Relaxed point defects in In2GaN3 (Cmc21)

Each is one defect in a periodic cell, named by the atoms that it adds and removes. Nearby atoms may have rearranged, and its site needn't be the most stable one. Unless it was free, the lattice is the bulk crystal's, which may come from another functional.

One Ga vacancy (Ga11In24N36, net moment 0.9 μB), relaxed in r2SCAN:
71
Lattice="10.2884 0 0 20.5769 0 -11.0262 -5.1442 8.8987 5.5131" pbc="T T T"
N 25.752 2.137 -9.056
N 19.053 1.964 -8.709
N 20.156 1.566 -8.476
In 23.925 1.113 -8.345
In 22.303 3.844 -8.305
Ga 25.735 3.921 -8.253
In 16.988 0.926 -8.225
In 18.888 4.198 -8.193
N 15.447 3.813 -6.298
N 20.596 6.756 -6.304
N 20.544 0.863 -6.159
N 13.836 1.076 -6.166
N 17.07 6.982 -6.15
N 17.031 1.062 -6.087
N 18.977 4.032 -6.063
N 22.179 3.998 -6.142
N 24.133 6.972 -6.145
In 11.942 1.923 -5.508
Ga 15.419 2.026 -5.524
In 13.753 4.91 -5.505
In 17.094 4.942 -5.468
Ga 20.605 4.968 -5.513
In 22.284 7.848 -5.51
Ga 15.457 7.89 -5.504
In 18.92 7.865 -5.502
In 18.913 1.949 -5.448
N 15.433 2.121 -3.56
N 15.446 7.899 -3.637
N 10.315 5.095 -3.548
N 11.909 1.896 -3.329
N 13.829 4.845 -3.338
N 17.04 4.876 -3.312
N 11.901 7.805 -3.345
N 19 7.888 -3.33
N 8.703 1.911 -3.228
In 6.798 0.997 -2.779
Ga 15.437 3.914 -2.759
In 8.623 4.022 -2.764
In 13.821 6.961 -2.754
Ga 10.338 0.935 -2.747
In 13.767 1.006 -2.744
In 11.978 3.957 -2.727
Ga 10.29 6.881 -2.747
In 17.089 7.01 -2.746
N 5.163 3.786 -0.796
N 10.302 6.751 -0.787
N 10.38 0.828 -0.742
N 3.589 1.047 -0.581
N 6.752 1.035 -0.575
N 8.711 4.033 -0.56
N 11.889 3.981 -0.554
N 6.746 7.004 -0.572
N 13.856 6.972 -0.579
In 8.643 1.937 -0.284
Ga 5.17 2.017 0.014
In 3.485 4.901 -0.008
In 6.817 4.931 -0.021
Ga 10.318 4.973 0.022
In 8.627 7.901 -0.033
In 11.989 7.862 -0.008
Ga 5.145 7.98 0.004
In 1.744 1.927 0.157
N 0.065 5.059 1.986
N 5.143 8.053 1.99
N 6.726 4.891 2.144
N 8.738 7.827 2.142
N 3.566 4.848 2.155
N 1.61 7.831 2.153
In 3.477 6.919 2.738
In 6.834 6.98 2.731
Ga 0.042 6.88 2.763
